Relaxed structures: BaPt4Si4

Films of BaPt4Si4 with (100) faces were cut to different thicknesses. Each has the bulk's composition, and bare surfaces. Indices refer to the conventional cell of the ordered crystal (I4/m). The in-plane lattice was held at the bulk's, and all atoms relaxed.

The (100) surface of BaPt4Si4 (I4/m), 4.2 Å film, relaxed in r2SCAN:
9
Lattice="4.605 0 0 0 8.5035 0 0 0 16.1461" pbc="T T F"
Pt 4.16 0.715 6.609
Pt 1.858 7.382 6.784
Si 1.858 1.216 6.869
Si 4.16 6.892 7.25
Ba 1.858 4.252 8.073
Si 4.16 1.611 8.896
Si 1.858 7.288 9.277
Pt 1.858 1.121 9.362
Pt 4.16 7.789 9.537

The (100) surface of BaPt4Si4 (I4/m), 4.2 Å film, relaxed in PBEsol:
9
Lattice="4.6001 0 0 0 8.4402 0 0 0 16.1461" pbc="T T F"
Pt 4.156 0.692 6.603
Pt 1.856 7.312 6.792
Si 1.856 1.217 6.884
Si 4.156 6.824 7.284
Ba 1.856 4.22 8.073
Si 4.156 1.616 8.862
Si 1.856 7.223 9.262
Pt 1.856 1.128 9.354
Pt 4.156 7.748 9.543

The (100) surface of BaPt4Si4 (I4/m), 8.4 Å film, relaxed in r2SCAN:
18
Lattice="4.605 0 0 0 8.5035 0 0 0 20.3662" pbc="T T F"
Pt 1.858 7.265 6.689
Pt 4.16 1.399 6.81
Si 1.858 1.106 7.094
Si 4.16 7.371 7.065
Ba 1.858 4.269 7.8
Si 4.16 0.918 9.108
Si 1.858 7.59 9.11
Pt 4.16 6.969 9.524
Pt 1.858 1.443 9.634
Pt 4.16 2.809 10.732
Pt 1.858 5.786 10.842
Si 1.858 3.334 11.258
Si 4.16 5.166 11.257
Ba 4.16 8.487 12.566
Si 4.16 3.146 13.272
Si 1.858 5.385 13.302
Pt 1.858 2.853 13.556
Pt 4.16 5.49 13.677

The (100) surface of BaPt4Si4 (I4/m), 8.4 Å film, relaxed in PBEsol:
18
Lattice="4.6001 0 0 0 8.4402 0 0 0 20.3662" pbc="T T F"
Pt 1.856 7.192 6.703
Pt 4.156 1.405 6.821
Si 1.856 1.103 7.11
Si 4.156 7.34 7.072
Ba 1.856 4.239 7.841
Si 4.156 0.903 9.114
Si 1.856 7.533 9.109
Pt 4.156 6.904 9.526
Pt 1.856 1.444 9.637
Pt 4.156 2.777 10.729
Pt 1.856 5.756 10.84
Si 1.856 3.317 11.252
Si 4.156 5.127 11.257
Ba 4.156 8.421 12.525
Si 4.156 3.117 13.256
Si 1.856 5.32 13.294
Pt 1.856 2.815 13.545
Pt 4.156 5.468 13.663

The (100) surface of BaPt4Si4 (I4/m), 12.7 Å film, relaxed in r2SCAN:
27
Lattice="4.605 0 0 0 8.5035 0 0 0 24.5863" pbc="T T F"
Pt 1.858 7.255 6.678
Pt 4.16 1.44 6.794
Si 1.858 1.106 7.025
Si 4.16 7.374 7.023
Ba 1.858 4.251 7.825
Si 4.16 0.954 9.061
Si 1.858 7.575 9.092
Pt 4.16 6.935 9.481
Pt 1.858 1.42 9.655
Pt 4.16 2.834 10.758
Pt 1.858 5.781 10.869
Si 1.858 3.279 11.332
Si 4.16 5.188 11.287
Ba 4.16 0 12.293
Si 4.16 3.315 13.3
Si 1.858 5.225 13.254
Pt 1.858 2.723 13.718
Pt 4.16 5.67 13.829
Pt 1.858 7.083 14.931
Pt 4.16 1.569 15.106
Si 1.858 0.929 15.494
Si 4.16 7.549 15.526
Ba 1.858 4.253 16.761
Si 4.16 1.13 17.564
Si 1.858 7.397 17.561
Pt 4.16 7.063 17.792
Pt 1.858 1.248 17.908

The (100) surface of BaPt4Si4 (I4/m), 12.7 Å film, relaxed in PBEsol:
27
Lattice="4.6001 0 0 0 8.4402 0 0 0 24.5863" pbc="T T F"
Pt 1.856 7.181 6.704
Pt 4.156 1.433 6.818
Si 4.156 7.341 7.042
Si 1.856 1.102 7.071
Ba 1.856 4.223 7.872
Si 4.156 0.931 9.085
Si 1.856 7.518 9.103
Pt 4.156 6.876 9.499
Pt 1.856 1.424 9.666
Pt 4.156 2.803 10.764
Pt 1.856 5.745 10.87
Si 1.856 3.26 11.336
Si 4.156 5.156 11.303
Ba 4.156 0 12.293
Si 4.156 3.284 13.283
Si 1.856 5.181 13.251
Pt 1.856 2.695 13.716
Pt 4.156 5.637 13.823
Pt 1.856 7.016 14.92
Pt 4.156 1.564 15.088
Si 1.856 0.922 15.484
Si 4.156 7.509 15.501
Ba 1.856 4.217 16.714
Si 4.156 1.099 17.544
Si 1.856 7.338 17.515
Pt 4.156 7.008 17.768
Pt 1.856 1.259 17.882

The (100) surface of BaPt4Si4 (I4/m), 16.9 Å film, relaxed in r2SCAN:
36
Lattice="4.605 0 0 0 8.5035 0 0 0 28.8064" pbc="T T F"
Pt 1.858 7.259 6.662
Pt 4.16 1.446 6.789
Si 1.858 1.109 7.009
Si 4.16 7.37 7.001
Ba 1.858 4.249 7.789
Si 4.16 0.947 9.052
Si 1.858 7.575 9.072
Pt 4.16 6.93 9.461
Pt 1.858 1.418 9.643
Pt 4.16 2.836 10.746
Pt 1.858 5.794 10.865
Si 1.858 3.274 11.308
Si 4.16 5.186 11.251
Ba 4.16 8.49 12.304
Si 1.858 5.262 13.213
Si 4.16 3.304 13.281
Pt 1.858 2.681 13.677
Pt 4.16 5.641 13.869
Pt 1.858 7.115 14.938
Pt 4.16 1.571 15.13
Si 1.858 0.948 15.525
Si 4.16 7.493 15.593
Ba 1.858 4.265 16.502
Si 4.16 0.978 17.498
Si 1.858 7.57 17.555
Pt 4.16 6.962 17.941
Pt 1.858 1.416 18.06
Pt 4.16 2.833 19.163
Pt 1.858 5.825 19.345
Si 4.16 5.18 19.734
Si 1.858 3.304 19.754
Ba 4.16 0.002 21.017
Si 4.16 3.143 21.798
Si 1.858 5.385 21.806
Pt 1.858 2.806 22.018
Pt 4.16 5.496 22.145

The (100) surface of BaPt4Si4 (I4/m), 16.9 Å film, relaxed in PBEsol:
36
Lattice="4.6001 0 0 0 8.4402 0 0 0 28.8064" pbc="T T F"
Pt 1.856 7.185 6.702
Pt 4.156 1.434 6.824
Si 4.156 7.337 7.036
Si 1.856 1.104 7.07
Ba 1.856 4.22 7.852
Si 4.156 0.924 9.09
Si 1.856 7.516 9.099
Pt 4.156 6.872 9.495
Pt 1.856 1.42 9.667
Pt 4.156 2.804 10.765
Pt 1.856 5.753 10.879
Si 1.856 3.256 11.324
Si 4.156 5.155 11.292
Ba 4.156 8.428 12.315
Si 1.856 5.211 13.228
Si 4.156 3.273 13.278
Pt 1.856 2.661 13.691
Pt 4.156 5.611 13.869
Pt 1.856 7.049 14.938
Pt 4.156 1.559 15.116
Si 1.856 0.948 15.529
Si 4.156 7.45 15.578
Ba 1.856 4.233 16.492
Si 4.156 0.964 17.482
Si 1.856 7.505 17.514
Pt 4.156 6.908 17.928
Pt 1.856 1.417 18.041
Pt 4.156 2.8 19.14
Pt 1.856 5.789 19.312
Si 1.856 3.296 19.716
Si 4.156 5.145 19.707
Ba 4.156 0 20.954
Si 4.156 3.116 21.736
Si 1.856 5.324 21.77
Pt 1.856 2.786 21.983
Pt 4.156 5.475 22.104
